Relaxed structures from a DFT study of B on Zn's site in Zn2SnO4 (P4122)

They can include metastable forms and reference structures, such as a clean host or a free molecule. Learned potentials proposed many of the starting structures, and made any amorphous part.

A periodic cell (BO64Sn16Zn31, charge +1), relaxed in r2SCAN:
112
Lattice="6.133 6.133 -8.6148 6.133 -6.133 -8.6148 -6.133 6.133 -8.6148" pbc="T T T"
O 6.006 4.606 -23.602
Zn 4.541 6.114 -23.5
O 4.525 3.174 -21.581
O 7.69 3.203 -21.454
Sn 3.024 4.646 -21.466
Zn 6.103 4.734 -21.492
O 4.529 6.048 -21.51
Sn 7.549 3.063 -19.383
O 2.878 4.533 -19.426
O 6.174 4.562 -19.421
O 2.839 1.506 -19.27
O 6.19 1.54 -19.312
O 9.082 1.573 -19.329
O 2.93 7.732 -19.305
Zn 4.542 4.573 -18.297
O 7.848 0.074 -17.287
Sn 9.297 1.507 -17.29
O 7.719 2.915 -17.324
O 1.621 3.003 -17.308
O 1.558 6.238 -17.287
O 1.575 9.092 -17.329
O 4.461 0.079 -17.185
Zn 6.143 1.354 -17.235
Sn 2.999 1.504 -17.223
O 4.562 2.919 -17.158
O 4.562 6.207 -17.189
Sn 3.07 7.586 -17.239
O 1.262 0.16 -17.067
O 11.069 0.188 -17.139
B 0.04 0.651 -16.618
Zn 1.599 4.614 -16.182
Zn 1.52 10.577 -16.052
O -0.01 1.417 -15.411
O 3.2 1.588 -15.167
O 6.087 1.552 -15.162
O 9.409 1.553 -15.198
Sn -1.396 3.093 -15.177
O 3.199 7.735 -15.172
O 6.059 -1.534 -15.051
Zn 4.729 0.013 -15.091
Sn 4.728 3.075 -15.103
O 6.1 4.567 -15.061
Zn -1.359 6.141 -15.083
Zn 4.771 6.139 -15.101
O -0.057 7.722 -15.125
O 3.173 -1.562 -15.002
O 9.314 -1.573 -14.952
O -0.016 4.545 -15.035
O 3.228 4.559 -15.009
Sn -1.459 9.193 -15.037
Zn 1.644 1.547 -13.965
Zn 7.697 1.547 -14.017
Zn 1.567 7.677 -13.997
O -1.524 3.156 -13.093
O 4.537 -2.896 -13.037
O 4.538 -0.043 -12.994
O 4.578 3.2 -13.033
Sn -3.039 4.675 -12.956
Zn 6.159 4.748 -12.98
O -1.547 6.056 -12.982
O 4.584 6.062 -13.018
Sn 3.048 -1.43 -12.925
Zn 6.121 -1.358 -12.933
O 1.53 -0.061 -12.888
O 7.702 -0.056 -12.874
O 7.744 3.19 -12.865
Zn 0.018 4.749 -12.928
Sn 3.093 4.693 -12.941
O 1.586 6.058 -12.874
O 7.672 -2.93 -12.811
O 1.592 3.194 -12.85
Zn 4.587 1.565 -11.851
Zn -1.556 1.577 -11.826
Zn -1.595 7.644 -11.8
O 2.89 -1.555 -10.865
O -3.201 4.576 -10.877
O 2.974 4.563 -10.855
O 6.152 -1.512 -10.836
Zn 1.363 0.003 -10.758
Zn 7.496 0.018 -10.765
Sn 1.451 3.078 -10.768
Sn 7.587 3.087 -10.791
O 0.078 4.58 -10.817
O 6.224 4.595 -10.848
Zn 1.414 6.137 -10.776
Sn 7.45 -3.069 -10.71
O 0.069 1.582 -10.718
O 2.939 1.594 -10.685
O 6.195 1.607 -10.716
Zn 4.539 -1.486 -9.72
Zn 4.637 4.545 -9.728
Zn -1.565 4.59 -9.704
O 1.577 0.081 -8.675
O 1.581 2.95 -8.702
O 4.489 -3.09 -8.566
O 4.573 0.108 -8.556
Zn 0.002 1.384 -8.619
Zn 6.132 1.42 -8.618
Sn 3.066 1.466 -8.611
O -1.583 2.947 -8.543
O 4.549 2.987 -8.504
Zn 1.589 -1.55 -7.57
Zn 1.556 4.587 -7.54
O -0.064 1.587 -6.529
O 3.197 1.591 -6.54
Sn -1.436 3.087 -6.478
O 3.237 -1.574 -6.405
Zn 1.539 1.575 -5.378
O 1.591 -0.088 -4.332
Zn -1.558 1.57 -3.309
Zn 1.293 0.075 -2.287
O 0.025 1.563 -2.229

A periodic cell (BO64Sn16Zn31, charge +1), relaxed in r2SCAN:
112
Lattice="6.133 6.133 -8.6148 6.133 -6.133 -8.6148 -6.133 6.133 -8.6148" pbc="T T T"
Zn 4.732 6.083 -23.688
O 6.062 4.58 -23.646
O 4.566 3.212 -21.621
O 4.562 6.077 -21.626
Zn 6.15 4.765 -21.526
O 7.728 3.141 -21.434
Zn 4.566 7.682 -20.488
O 2.932 4.563 -19.472
Sn 7.582 3.032 -19.376
O 6.172 4.494 -19.384
O 6.196 1.521 -19.292
O 9.074 1.525 -19.257
O 2.923 7.729 -19.325
O 2.924 1.582 -19.25
Zn 4.554 4.567 -18.29
O 7.728 2.904 -17.278
O 1.521 2.954 -17.329
O 1.567 6.218 -17.314
Sn 3.072 7.588 -17.255
O 1.579 9.079 -17.327
O 1.506 0.083 -17.25
O 7.699 0.056 -17.243
Zn 6.106 1.375 -17.224
Sn 9.203 1.434 -17.184
Sn 2.974 1.458 -17.162
O 4.565 6.204 -17.199
O 4.489 0.09 -17.086
O 10.716 0.057 -17.141
O 4.473 2.894 -17.066
Zn 1.552 4.624 -16.186
O 3.2 7.71 -15.18
Zn 4.85 -0.084 -15.069
O 6.013 1.564 -15.108
O 9.46 1.561 -15.11
Zn 4.772 6.144 -15.106
Zn -1.408 6.15 -15.101
O -0.057 7.697 -15.143
Sn -1.43 9.188 -15.079
O 3.22 -1.568 -14.997
O 2.771 1.855 -15.002
Sn -1.347 3.085 -15.023
Sn 4.693 3.105 -15.047
O -0.038 4.631 -15.005
O 3.222 4.621 -15.023
O 6.089 4.571 -15.032
O 0.33 1.803 -14.834
B 1.567 2.141 -14.279
Zn 7.696 1.559 -13.988
Zn 1.561 7.689 -14.013
O 1.662 2.999 -13.114
O 4.557 -2.92 -13.017
O 4.577 -0.065 -13.025
O -1.551 3.246 -12.982
O 4.561 3.228 -13.01
Sn 3.078 4.718 -12.968
O -1.612 6.127 -12.976
O 4.563 6.094 -12.985
Sn 3.05 -1.431 -12.912
Zn 6.133 -1.407 -12.917
Sn 9.202 -1.441 -12.927
O 7.698 -0.066 -12.892
O 7.716 3.21 -12.852
Zn 6.134 4.792 -12.924
Zn -0.058 4.883 -12.909
O 1.563 6.043 -12.872
O 7.726 -2.935 -12.845
O 1.553 -0.137 -12.773
Zn 4.569 1.537 -11.885
Zn -1.565 7.727 -11.81
O 0.075 4.526 -10.874
O 2.889 4.483 -10.933
O -3.207 4.584 -10.855
O 6.198 -4.561 -10.762
Sn 7.577 -3.055 -10.786
O 2.972 -1.658 -10.819
O 6.198 -1.561 -10.831
Zn 1.358 -0.053 -10.776
Zn 7.503 0.019 -10.792
Sn 1.425 2.992 -10.847
Sn 7.56 3.082 -10.777
O 6.189 4.591 -10.83
O 0.04 1.544 -10.74
O 2.938 1.571 -10.723
O 6.184 1.583 -10.74
Zn 1.407 6.093 -10.732
Zn 4.598 -1.574 -9.68
Zn -1.564 4.592 -9.687
Zn 4.573 4.558 -9.706
O 1.575 2.916 -8.761
Zn 6.096 -4.753 -8.732
O 1.574 0.057 -8.696
O 4.569 0.061 -8.58
Zn 0.007 1.381 -8.628
Sn 3.07 1.44 -8.649
Zn 6.131 1.391 -8.632
O 4.646 -3.26 -8.462
O -1.572 2.946 -8.543
O 4.552 2.936 -8.544
Zn 1.581 4.522 -7.562
Zn 1.579 -1.543 -7.547
Zn -4.572 4.575 -7.517
O 3.2 1.575 -6.572
O -0.055 1.561 -6.532
Sn -1.442 3.051 -6.465
O 3.235 -1.596 -6.385
O -0.02 4.513 -6.417
O 3.206 4.538 -6.385
Zn 1.56 1.565 -5.402
Sn 3.057 -1.424 -4.32
O 1.565 -0.05 -4.268
Zn -1.578 1.582 -3.245
Zn 1.403 0.012 -2.169

A periodic cell (BO160Sn40Zn79, charge +1), relaxed in r2SCAN:
280
Lattice="6.133 12.266 -8.6148 6.133 12.266 8.6148 12.266 -6.133 -8.6148" pbc="T T T"
B 18.442 6.775 -16.601
O 18.395 7.547 -15.406
Zn 16.813 6.104 -14.896
O 16.86 9.27 -13.089
O 16.807 3.182 -12.984
Sn 15.308 4.652 -12.866
O 16.816 6.049 -12.903
O 13.842 6.062 -12.87
O 19.972 9.309 -12.853
Zn 18.409 10.866 -12.927
O 13.858 9.311 -12.848
Zn 16.836 7.703 -11.808
O 15.205 10.66 -10.874
Zn 13.643 -0.001 -10.766
O 15.178 4.539 -10.816
O 12.316 4.567 -10.821
Zn 13.631 6.127 -10.757
Sn 13.693 9.192 -10.772
Sn 19.834 9.185 -10.768
O 12.319 10.694 -10.821
O 18.455 10.682 -10.836
Zn 19.77 12.257 -10.771
O 12.307 1.561 -10.704
O 15.183 1.576 -10.678
Sn 13.672 3.055 -10.744
O 12.32 7.693 -10.714
O 15.185 7.703 -10.684
O 18.46 7.688 -10.711
O 18.463 13.83 -10.719
O 21.338 13.844 -10.68
Zn 10.699 4.577 -9.691
Zn 16.842 4.565 -9.669
Zn 10.691 10.713 -9.701
Zn 16.837 10.709 -9.699
O 13.828 0.078 -8.664
O 13.839 2.923 -8.683
O 13.827 6.19 -8.663
O 7.706 9.067 -8.692
O 13.835 9.056 -8.702
O 13.797 12.32 -8.68
O 19.96 12.324 -8.674
O 19.978 15.195 -8.695
Zn 12.262 1.383 -8.603
Sn 15.338 1.431 -8.611
O 10.7 6.19 -8.552
O 16.83 6.192 -8.563
Zn 12.265 7.509 -8.61
Zn 18.401 7.506 -8.607
Sn 9.203 7.561 -8.609
Sn 15.328 7.563 -8.615
O 10.555 12.325 -8.555
O 16.816 12.323 -8.572
Zn 12.21 13.612 -8.63
Zn 18.384 13.64 -8.623
Sn 15.309 13.691 -8.615
Sn 21.459 13.699 -8.612
O 10.697 0.076 -8.539
O 10.686 2.937 -8.518
O 10.678 9.066 -8.527
O 16.814 9.059 -8.545
O 16.81 15.187 -8.539
O 7.394 12.418 -8.436
Zn 13.865 -1.531 -7.55
Zn 7.686 4.572 -7.528
Zn 13.82 4.572 -7.533
Zn 13.807 10.703 -7.547
Zn 19.956 10.704 -7.539
Zn 19.949 16.835 -7.545
Zn 7.668 10.563 -7.425
O 9.414 -4.591 -6.577
Sn 10.857 -3.047 -6.55
Zn 10.893 0 -6.454
O 9.337 1.577 -6.533
O 12.208 1.558 -6.496
O 15.479 1.571 -6.539
Zn 10.886 6.122 -6.451
Zn 17.026 6.13 -6.473
O 6.07 7.7 -6.508
O 9.328 7.712 -6.538
O 12.202 7.692 -6.509
O 15.468 7.713 -6.55
O 18.33 7.709 -6.52
Sn 10.829 9.19 -6.457
Sn 16.958 9.211 -6.48
Zn 10.855 12.264 -6.466
Zn 17.015 12.27 -6.468
O 9.319 13.85 -6.539
O 12.189 13.813 -6.527
O 15.462 13.846 -6.55
O 18.335 13.834 -6.525
O 21.593 13.842 -6.541
Sn 10.846 15.335 -6.465
Sn 16.962 15.334 -6.471
Zn 17.026 18.397 -6.46
O 9.346 -1.591 -6.388
O 12.244 -1.603 -6.411
Sn 10.834 3.063 -6.447
O 15.473 4.542 -6.383
O 9.335 4.551 -6.366
O 12.209 4.561 -6.392
Sn 4.681 9.18 -6.437
O 6.013 10.723 -6.377
O 9.313 10.677 -6.362
O 12.181 10.707 -6.417
O 15.454 10.696 -6.398
O 18.333 10.708 -6.42
O 12.218 16.831 -6.405
O 15.473 16.823 -6.382
O 18.345 16.833 -6.415
O 21.587 16.816 -6.348
Zn 7.688 1.544 -5.381
Zn 13.834 1.551 -5.384
Zn 7.689 7.662 -5.368
Zn 13.829 7.682 -5.391
Zn 13.816 13.824 -5.395
Zn 19.937 13.809 -5.378
Zn 19.972 19.941 -5.393
Zn 7.764 13.795 -5.345
O 10.708 -0.093 -4.362
O 4.535 3.183 -4.374
O 10.69 3.194 -4.375
O 16.839 3.2 -4.39
O 4.554 6.055 -4.354
O 10.7 6.062 -4.35
O 16.844 6.057 -4.389
O 10.684 9.333 -4.387
O 16.802 9.363 -4.42
O 10.673 12.205 -4.367
O 16.816 12.217 -4.375
O 10.689 15.458 -4.395
O 16.821 15.474 -4.399
O 10.706 18.333 -4.354
O 16.833 18.338 -4.363
Sn 9.21 -1.471 -4.326
Zn 6.134 -1.375 -4.312
O 7.714 -0.084 -4.258
O 13.836 -0.075 -4.255
Zn 6.122 4.74 -4.298
Sn 9.197 4.686 -4.294
Sn 15.348 4.692 -4.314
Zn 12.272 4.756 -4.296
Zn 6.118 10.844 -4.266
Sn 9.191 10.817 -4.289
Sn 15.315 10.843 -4.329
Zn 12.254 10.898 -4.31
Zn 18.388 10.897 -4.315
O 7.67 12.188 -4.259
O 13.813 12.211 -4.262
Sn 9.209 16.955 -4.307
Zn 12.272 17.021 -4.305
Sn 15.331 16.964 -4.31
Zn 18.391 17.02 -4.306
O 7.703 3.192 -4.216
O 13.861 3.202 -4.212
O 7.694 6.057 -4.24
O 13.848 6.067 -4.249
O 7.7 9.326 -4.217
O 13.834 9.333 -4.23
O 19.957 9.341 -4.207
O 19.96 12.206 -4.25
O 13.841 15.47 -4.226
O 19.957 15.454 -4.206
O 13.836 18.344 -4.249
Zn 16.851 7.705 -3.31
Zn 4.523 1.544 -3.196
Zn 10.7 1.533 -3.224
Zn 4.566 7.654 -3.208
Zn 10.726 7.678 -3.224
Zn 10.712 13.819 -3.225
Zn 16.835 13.827 -3.237
Zn 10.719 19.954 -3.234
Zn 16.843 19.955 -3.235
O 15.172 10.7 -2.257
Zn 7.506 -0.005 -2.169
O 2.899 4.529 -2.228
O 9.056 4.539 -2.227
O 6.179 4.557 -2.199
O 12.356 4.577 -2.189
O 15.237 4.559 -2.224
Zn 13.689 6.132 -2.153
O 18.429 7.705 -2.222
Sn 13.697 9.201 -2.163
O 6.192 10.681 -2.19
O 9.054 10.683 -2.228
O 12.318 10.695 -2.212
O 18.426 10.742 -2.22
Zn 13.64 12.267 -2.153
Sn 13.696 15.333 -2.153
O 9.057 16.807 -2.24
O 12.323 16.836 -2.204
O 15.19 16.824 -2.238
Zn 13.641 18.4 -2.153
Sn 13.715 21.475 -2.156
O 6.163 1.55 -2.093
O 9.044 1.561 -2.074
Sn 7.545 3.052 -2.149
Sn 13.713 3.063 -2.148
Zn 7.507 6.115 -2.142
O 6.194 7.683 -2.091
O 9.074 7.704 -2.073
O 12.352 7.678 -2.092
O 15.232 7.706 -2.091
Sn 7.568 9.18 -2.14
Sn 19.737 9.2 -2.113
Zn 7.504 12.251 -2.132
O 9.058 13.831 -2.073
O 12.323 13.831 -2.097
O 15.193 13.848 -2.064
O 12.329 19.984 -2.086
O 15.197 19.985 -2.062
O 2.839 1.509 -2.028
Zn 16.891 4.52 -1.112
Zn 4.548 4.568 -1.081
Zn 10.711 4.569 -1.084
Zn 10.712 10.704 -1.067
Zn 16.814 10.775 -1.109
Zn 10.708 16.836 -1.071
O 7.695 2.917 -0.084
O 1.622 3.008 -0.082
O 7.726 6.186 -0.053
Sn 15.451 7.633 -0.057
O 7.731 9.044 -0.077
O 13.864 9.04 -0.093
O 13.834 12.326 -0.053
O 7.71 15.19 -0.085
O 13.839 15.198 -0.08
Sn 2.98 1.497 0.026
O 10.752 6.192 0.046
O 14.016 6.193 -0.049
Zn 6.149 7.492 0.009
Zn 12.339 7.487 0.009
Sn 9.234 7.555 -0.007
O 7.701 12.32 -0.047
Zn 12.265 13.642 0.005
Sn 9.2 13.695 0.003
Sn 15.328 13.71 0.01
O 13.832 18.46 -0.047
Zn 12.267 19.768 0.005
O 4.55 2.914 0.085
O 4.569 6.185 0.055
O 17.212 6.314 0.105
O 4.561 9.049 0.085
O 10.711 9.054 0.083
O 16.763 9.176 0.059
O 10.7 12.323 0.056
O 10.684 15.192 0.09
O 10.697 18.465 0.06
O 10.68 21.355 0.105
Zn 7.693 4.565 1.067
Zn 7.707 10.697 1.076
Zn 13.825 10.701 1.061
O 6.082 7.692 2.1
O 9.363 7.699 2.067
O 12.238 7.689 2.088
O 9.332 13.838 2.072
O 12.203 13.824 2.104
O 3.223 4.557 2.244
Zn 4.762 6.132 2.157
Sn 4.707 9.193 2.151
Sn 10.853 9.192 2.15
O 6.078 10.69 2.185
O 9.354 10.675 2.235
O 12.219 10.696 2.208
Zn 10.886 12.26 2.156
Sn 10.827 15.321 2.166
O 9.333 16.812 2.247
O 12.2 16.824 2.218
Zn 10.875 18.379 2.164
Zn 7.706 7.682 3.217
Zn 7.676 13.847 3.233
O 10.698 9.335 4.224
Sn 9.206 10.828 4.306
Zn 6.148 10.874 4.266
O 7.701 12.19 4.303
O 10.698 12.205 4.266
Sn 9.18 16.945 4.326
O 7.721 9.33 4.39
O 6.216 10.718 6.405
O 9.034 10.72 6.388
Zn 7.411 12.339 6.352

A periodic cell (BO64Sn16Zn31, charge +1), relaxed in HSE06:
112
Lattice="6.133 6.133 -8.6148 6.133 -6.133 -8.6148 -6.133 6.133 -8.6148" pbc="T T T"
O 5.994 4.59 -23.601
Zn 4.534 6.11 -23.507
O 4.521 3.174 -21.593
Sn 3.029 4.643 -21.471
Zn 6.109 4.73 -21.497
O 4.529 6.043 -21.516
O 7.699 3.202 -21.442
Sn 7.559 3.065 -19.382
O 2.886 4.525 -19.443
O 6.191 4.556 -19.423
O 2.843 1.51 -19.258
O 6.208 1.547 -19.317
O 9.086 1.583 -19.308
O 2.935 7.738 -19.293
Zn 4.552 4.578 -18.3
O 7.857 0.082 -17.282
Sn 9.291 1.513 -17.282
O 7.724 2.917 -17.33
O 1.64 3.016 -17.322
O 1.567 6.244 -17.285
O 1.58 9.096 -17.33
O 4.453 0.092 -17.191
Zn 6.146 1.361 -17.238
Sn 2.996 1.512 -17.223
O 4.557 6.218 -17.188
Sn 3.069 7.59 -17.238
O 11.07 0.202 -17.132
O 4.556 2.92 -17.15
O 1.251 0.18 -17.048
B 0.031 0.662 -16.603
Zn 1.595 4.615 -16.175
Zn 1.512 10.584 -16.044
O -0.02 1.425 -15.406
O 3.2 1.597 -15.18
O 6.071 1.559 -15.162
O 9.41 1.556 -15.203
Sn -1.414 3.095 -15.172
O 3.192 7.744 -15.182
O 6.041 -1.544 -15.056
Zn 4.721 0.011 -15.094
Sn 4.719 3.076 -15.102
O 6.079 4.561 -15.06
Zn -1.371 6.138 -15.083
Zn 4.758 6.139 -15.096
O -0.072 7.723 -15.122
O 3.169 -1.571 -14.991
O -0.035 4.533 -15.04
O 3.227 4.549 -14.994
Sn -1.463 9.191 -15.042
O 9.315 -1.578 -14.946
Zn 1.65 1.544 -13.968
Zn 7.686 1.538 -14.016
Zn 1.559 7.678 -13.995
O -1.535 3.154 -13.102
O 4.529 -2.899 -13.044
O 4.531 -0.053 -12.994
O 4.571 3.198 -13.04
Zn 6.152 4.745 -12.981
O -1.556 6.042 -12.978
O 4.572 6.054 -13.011
Sn 3.049 -1.434 -12.925
Zn 6.115 -1.365 -12.935
O 1.543 -0.067 -12.888
O 7.706 -0.071 -12.876
O 7.744 3.186 -12.859
Zn 0.018 4.74 -12.931
Sn 3.09 4.688 -12.939
O 1.59 6.049 -12.877
O 7.681 -2.928 -12.809
O 1.598 3.19 -12.843
Zn 4.59 1.561 -11.852
Zn -1.547 1.574 -11.823
Zn -1.587 7.646 -11.803
O 2.896 -1.565 -10.875
O -3.196 4.561 -10.89
O 2.979 4.554 -10.866
O 6.167 -1.523 -10.832
Zn 1.375 0.001 -10.757
Zn 7.504 0.014 -10.765
Sn 1.46 3.078 -10.769
Sn 7.597 3.084 -10.791
O 0.097 4.574 -10.817
O 6.243 4.588 -10.847
Zn 1.427 6.136 -10.775
Sn 7.464 -3.07 -10.716
O 0.088 1.588 -10.721
O 2.943 1.603 -10.674
O 6.211 1.61 -10.722
Zn 4.547 -1.483 -9.718
Zn 4.648 4.541 -9.738
Zn -1.559 4.596 -9.711
O 1.582 0.09 -8.67
O 1.59 2.953 -8.709
O 4.566 0.117 -8.557
Zn 0.002 1.394 -8.62
Zn 6.135 1.418 -8.62
Sn 3.067 1.469 -8.611
O 4.467 -3.081 -8.549
O -1.592 2.952 -8.537
O 4.546 2.984 -8.503
Zn 1.574 -1.547 -7.565
Zn 1.55 4.588 -7.536
O 3.195 1.6 -6.553
O -0.083 1.594 -6.527
Sn -1.448 3.086 -6.479
O 3.226 -1.584 -6.39
Zn 1.534 1.574 -5.385
Sn 3.088 -1.463 -4.338
O 1.593 -0.095 -4.333
Zn -1.556 1.57 -3.303
Zn 1.297 0.081 -2.293
O 0.047 1.576 -2.256

A periodic cell (BO64Sn16Zn31, net moment 1 μB), relaxed in HSE06:
112
Lattice="6.133 6.133 -8.6148 6.133 -6.133 -8.6148 -6.133 6.133 -8.6148" pbc="T T T"
O 5.997 4.59 -23.597
Zn 4.531 6.112 -23.511
O 4.519 3.173 -21.592
Sn 3.029 4.644 -21.471
Zn 6.109 4.729 -21.498
O 4.53 6.043 -21.518
O 7.699 3.202 -21.442
Sn 7.556 3.064 -19.38
O 2.886 4.526 -19.442
O 6.187 4.559 -19.424
O 2.84 1.513 -19.259
O 6.203 1.546 -19.317
O 9.085 1.583 -19.315
O 2.935 7.738 -19.293
Zn 4.55 4.577 -18.299
O 7.848 0.082 -17.284
Sn 9.292 1.51 -17.285
O 7.724 2.916 -17.33
O 1.64 3.017 -17.324
O 1.565 6.245 -17.288
O 1.581 9.095 -17.332
O 4.459 0.09 -17.188
Zn 6.146 1.362 -17.237
Sn 2.997 1.507 -17.219
O 4.554 2.919 -17.152
O 4.56 6.217 -17.188
Sn 3.071 7.59 -17.237
O 1.254 0.177 -17.052
O 11.081 0.204 -17.123
B 0.04 0.655 -16.599
Zn 1.597 4.616 -16.176
Zn 1.513 10.585 -16.048
O -0.013 1.421 -15.412
O 3.2 1.598 -15.176
O 6.075 1.558 -15.161
O 9.407 1.559 -15.202
Sn -1.409 3.094 -15.171
O 3.193 7.742 -15.18
O 6.044 -1.543 -15.054
Zn 4.721 0.013 -15.095
Sn 4.719 3.074 -15.105
O 6.083 4.562 -15.06
Zn -1.371 6.137 -15.082
Zn 4.758 6.139 -15.098
O -0.07 7.72 -15.122
O 3.171 -1.571 -14.994
O -0.029 4.538 -15.039
O 3.227 4.551 -14.994
Sn -1.461 9.189 -15.04
O 9.315 -1.579 -14.949
Zn 1.641 1.544 -13.973
Zn 7.689 1.54 -14.013
Zn 1.56 7.678 -13.994
O -1.534 3.154 -13.099
O 4.529 -2.897 -13.045
O 4.536 -0.053 -12.996
O 4.572 3.199 -13.04
Sn -3.042 4.671 -12.953
Zn 6.153 4.741 -12.979
O -1.554 6.046 -12.98
O 4.575 6.053 -13.014
Sn 3.047 -1.431 -12.927
Zn 6.118 -1.367 -12.936
O 1.538 -0.066 -12.887
O 7.705 -0.07 -12.873
O 7.744 3.188 -12.857
Zn 0.016 4.739 -12.931
Sn 3.088 4.689 -12.939
O 1.586 6.05 -12.874
O 7.682 -2.929 -12.808
O 1.596 3.19 -12.844
Zn 4.588 1.561 -11.854
Zn -1.549 1.574 -11.825
Zn -1.59 7.646 -11.804
O 2.896 -1.564 -10.876
O -3.199 4.565 -10.887
O 2.978 4.556 -10.863
O 6.165 -1.521 -10.833
Zn 1.376 0.001 -10.758
Zn 7.504 0.015 -10.766
Sn 1.458 3.077 -10.769
Sn 7.595 3.085 -10.79
O 0.092 4.574 -10.818
O 6.238 4.59 -10.847
Zn 1.424 6.136 -10.775
Sn 7.462 -3.067 -10.717
O 0.085 1.585 -10.719
O 2.943 1.602 -10.676
O 6.208 1.609 -10.72
Zn 4.546 -1.483 -9.718
Zn 4.645 4.544 -9.732
Zn -1.561 4.597 -9.71
O 1.58 0.089 -8.672
O 1.589 2.951 -8.709
O 4.471 -3.081 -8.553
O 4.569 0.117 -8.555
Zn 0.002 1.395 -8.62
Zn 6.134 1.42 -8.619
Sn 3.067 1.468 -8.611
O -1.59 2.951 -8.537
O 4.545 2.985 -8.5
Zn 1.578 -1.549 -7.567
Zn 1.551 4.589 -7.539
O 3.193 1.598 -6.551
O -0.079 1.592 -6.526
Sn -1.447 3.085 -6.48
O 3.226 -1.585 -6.39
Zn 1.535 1.572 -5.381
O 1.593 -0.097 -4.328
Zn -1.56 1.569 -3.306
Zn 1.296 0.083 -2.29
O 0.043 1.577 -2.259

A periodic cell (BO64Sn16Zn31, charge +1), relaxed in DD-RSH-CAM:
112
Lattice="6.133 6.133 -8.6148 6.133 -6.133 -8.6148 -6.133 6.133 -8.6148" pbc="T T T"
O 5.985 4.576 -23.598
Zn 4.529 6.105 -23.517
O 4.51 3.175 -21.608
Sn 3.03 4.643 -21.477
Zn 6.11 4.716 -21.498
O 4.525 6.025 -21.524
O 7.713 3.199 -21.43
O 2.89 4.52 -19.46
Sn 7.565 3.065 -19.383
O 6.207 4.55 -19.423
O 6.223 1.554 -19.32
O 9.087 1.592 -19.294
O 2.936 7.747 -19.282
O 2.842 1.518 -19.244
Zn 4.556 4.584 -18.299
O 7.86 0.101 -17.28
Sn 9.283 1.526 -17.274
O 7.725 2.92 -17.345
O 1.662 3.027 -17.344
O 1.573 6.265 -17.286
O 1.592 9.096 -17.344
O 4.444 0.111 -17.19
Zn 6.142 1.388 -17.239
Sn 2.995 1.52 -17.218
O 4.55 6.236 -17.189
Sn 3.071 7.599 -17.236
O 11.074 0.225 -17.11
O 4.547 2.92 -17.137
O 1.244 0.209 -17.03
B 0.028 0.676 -16.587
Zn 1.586 4.621 -16.179
Zn 1.508 10.592 -16.048
O -0.039 1.432 -15.403
O 3.197 1.608 -15.187
O 6.051 1.568 -15.158
O 9.408 1.566 -15.21
Sn -1.426 3.095 -15.171
O 3.192 7.752 -15.191
Zn 4.708 0.012 -15.095
Sn 4.707 3.076 -15.101
O 6.062 4.554 -15.06
Zn -1.384 6.136 -15.084
Zn 4.745 6.141 -15.097
O -0.089 7.726 -15.119
O 3.17 -1.582 -14.982
O -0.051 4.523 -15.041
O 3.224 4.54 -14.984
Sn -1.469 9.188 -15.043
O 9.319 -1.588 -14.94
Zn 1.653 1.535 -13.959
Zn 7.674 1.535 -14.008
Zn 1.553 7.669 -13.993
O 4.52 -2.897 -13.059
O -1.543 3.152 -13.112
O 4.56 3.197 -13.051
O 4.527 -0.073 -12.993
Zn 6.153 4.729 -12.981
O -1.561 6.022 -12.978
O 4.567 6.033 -13.011
Sn 3.05 -1.442 -12.927
Zn 6.118 -1.378 -12.936
O 1.55 -0.088 -12.887
O 7.711 -0.086 -12.878
Zn 0.018 4.727 -12.93
Sn 3.089 4.68 -12.94
O 1.596 6.029 -12.875
O 7.698 -2.922 -12.804
O 1.61 3.19 -12.826
O 7.753 3.187 -12.843
Zn 4.596 1.553 -11.854
Zn -1.543 1.561 -11.824
Zn -1.578 7.64 -11.811
O 2.898 -1.576 -10.887
O -3.192 4.548 -10.902
O 2.977 4.544 -10.875
O 6.188 -1.53 -10.832
Zn 1.387 0 -10.756
Zn 7.516 0.015 -10.766
Sn 1.466 3.076 -10.766
Sn 7.606 3.085 -10.789
O 0.112 4.566 -10.813
O 6.258 4.582 -10.844
Zn 1.437 6.136 -10.774
Sn 7.481 -3.067 -10.726
O 0.102 1.593 -10.721
O 2.943 1.612 -10.663
O 6.228 1.619 -10.724
Zn 4.557 -1.481 -9.717
Zn 4.655 4.533 -9.739
Zn -1.557 4.602 -9.706
O 1.588 0.108 -8.671
O 1.601 2.949 -8.721
O 4.562 0.135 -8.559
Zn 0.001 1.405 -8.618
Zn 6.135 1.428 -8.619
Sn 3.066 1.474 -8.611
O 4.443 -3.074 -8.535
O -1.6 2.951 -8.525
O 4.538 2.98 -8.491
Zn 1.569 -1.539 -7.565
Zn 1.547 4.592 -7.539
O 3.195 1.608 -6.563
O -0.098 1.6 -6.523
Sn -1.456 3.085 -6.481
O 3.224 -1.592 -6.377
O -0.108 4.582 -6.445
Zn 1.527 1.565 -5.379
Sn 3.089 -1.471 -4.339
O 1.6 -0.117 -4.332
Zn -1.555 1.563 -3.308
Zn 1.303 0.086 -2.304
O 0.07 1.589 -2.291
